Relaxed crystal structures

UWO6 (Fm-3m), relaxed in r2SCAN:
{"group": "Fm-3m", "cell": {"a": 7.953}, "sites": [["U", "4a", 0, 0, 0], ["W", "4b", 0.5, 0.5, 0.5], ["O", "24e", 0.2606, 0, 0]]}
